Relaxed surfaces of PbZr2O2 (I4/mmm)

Miller indices refer to the conventional cell with roughly a = 3.7 Å, c = 12.1 Å. A slab's termination, or an adsorbate's site, needn't be the most stable one. Unless it was free, the lattice is the bulk crystal's, which may come from another functional.

A (103) slab with N added as an adsorbate (1 N, 16 O, 8 Pb and 16 Zr atoms), relaxed in RPBE with the first 20 atoms held:
41
Lattice="7.475 0 0 -1.8688 8.2656 0 0 0 24.6124" pbc="T T F"
O 1.869 2.187 6.26
O 5.606 2.187 6.26
Pb 1.869 5.827 6.592
Pb 5.606 5.827 6.592
Zr 0 3.079 6.995
Zr 3.738 3.079 6.995
Zr 1.869 0.199 7.08
Zr 5.606 0.199 7.08
O 0 0.966 7.64
O 3.738 0.966 7.64
O 0 8.069 9.123
O 3.738 8.069 9.123
Pb 1.869 3.282 9.564
Pb 5.606 3.282 9.564
Zr 0 5.91 9.584
Zr 3.738 5.91 9.584
Zr 0 0.653 9.938
Zr 3.738 0.653 9.938
O 1.869 6.715 10.388
O 5.606 6.715 10.388
O 0.003 5.412 11.806
O 3.737 5.406 11.82
Zr -0.009 3.167 12.141
Zr 3.745 3.167 12.237
Pb 1.949 0.568 12.506
Pb 5.528 0.572 12.499
Zr 1.877 6.148 12.479
Zr 5.614 6.213 12.604
O 5.614 4.039 13.064
O 1.851 4.05 13.055
O 0.001 2.677 14.354
O 3.739 2.933 14.632
N 5.56 6.731 14.553
Zr 0.025 0.406 15.028
Zr 1.793 3.437 15.049
Zr 3.706 0.713 15.076
Zr 5.699 3.343 15.052
O 1.873 1.397 15.835
O 5.643 1.419 15.818
Pb 2.409 6.198 15.911
Pb -0.714 5.866 16.564

A (103) slab with N added as an adsorbate (1 N, 16 O, 8 Pb and 16 Zr atoms), relaxed in RPBE with the first 20 atoms held:
41
Lattice="7.475 0 0 -1.8688 8.2656 0 0 0 24.6124" pbc="T T F"
O 1.869 2.187 6.26
O 5.606 2.187 6.26
Pb 1.869 5.827 6.592
Pb 5.606 5.827 6.592
Zr 0 3.079 6.995
Zr 3.738 3.079 6.995
Zr 1.869 0.199 7.08
Zr 5.606 0.199 7.08
O 0 0.966 7.64
O 3.738 0.966 7.64
O 0 8.069 9.123
O 3.738 8.069 9.123
Pb 1.869 3.282 9.564
Pb 5.606 3.282 9.564
Zr 0 5.91 9.584
Zr 3.738 5.91 9.584
Zr 0 0.653 9.938
Zr 3.738 0.653 9.938
O 1.869 6.715 10.388
O 5.606 6.715 10.388
O 3.748 5.347 11.717
O -0.015 5.391 11.683
Zr -0.017 3.238 12.148
Zr 3.754 3.287 12.485
Zr 1.871 6.147 12.482
Zr 5.597 6.223 12.536
Pb 1.959 0.602 12.574
Pb 5.526 0.594 12.569
O 1.821 4.066 13.071
O 5.648 4.117 13.1
O -0.029 2.701 14.239
O 3.742 3.062 14.675
Pb 0.083 6.703 15.083
Zr -0.081 0.786 15.174
Zr 3.74 1.076 15.234
Zr 1.569 3.706 15.277
Zr 5.891 3.736 15.288
Pb 3.682 6.469 15.37
O 1.812 1.737 15.966
O 5.64 1.746 15.999
N -0.003 4.346 16.326

A (103) slab (16 O, 8 Pb and 16 Zr atoms), relaxed in RPBE with the first 20 atoms held:
40
Lattice="7.475 0 0 -1.8688 8.2656 0 0 0 24.6124" pbc="T T F"
O 1.869 2.187 6.26
O 5.606 2.187 6.26
Pb 1.869 5.827 6.592
Pb 5.606 5.827 6.592
Zr 0 3.079 6.995
Zr 3.738 3.079 6.995
Zr 1.869 0.199 7.08
Zr 5.606 0.199 7.08
O 0 0.966 7.64
O 3.738 0.966 7.64
O 0 8.069 9.123
O 3.738 8.069 9.123
Pb 1.869 3.282 9.564
Pb 5.606 3.282 9.564
Zr 0 5.91 9.584
Zr 3.738 5.91 9.584
Zr 0 0.653 9.938
Zr 3.738 0.653 9.938
O 1.869 6.715 10.388
O 5.606 6.715 10.388
O 0.001 5.416 11.732
O 3.738 5.417 11.731
Zr 0.001 3.2 12.171
Zr 3.738 3.201 12.171
Pb 1.868 0.575 12.545
Pb 5.607 0.575 12.546
Zr 1.868 6.215 12.528
Zr 5.606 6.213 12.526
O 1.87 4.055 12.989
O 5.608 4.056 12.988
O 0 2.886 14.476
O 3.739 2.885 14.476
Zr 1.869 3.641 15.027
Zr 5.607 3.644 15.026
Zr -0.004 0.771 15.11
Zr 3.736 0.768 15.108
Pb 0.006 6.276 15.579
Pb 3.741 6.277 15.572
O 1.869 1.651 15.842
O 5.609 1.651 15.841
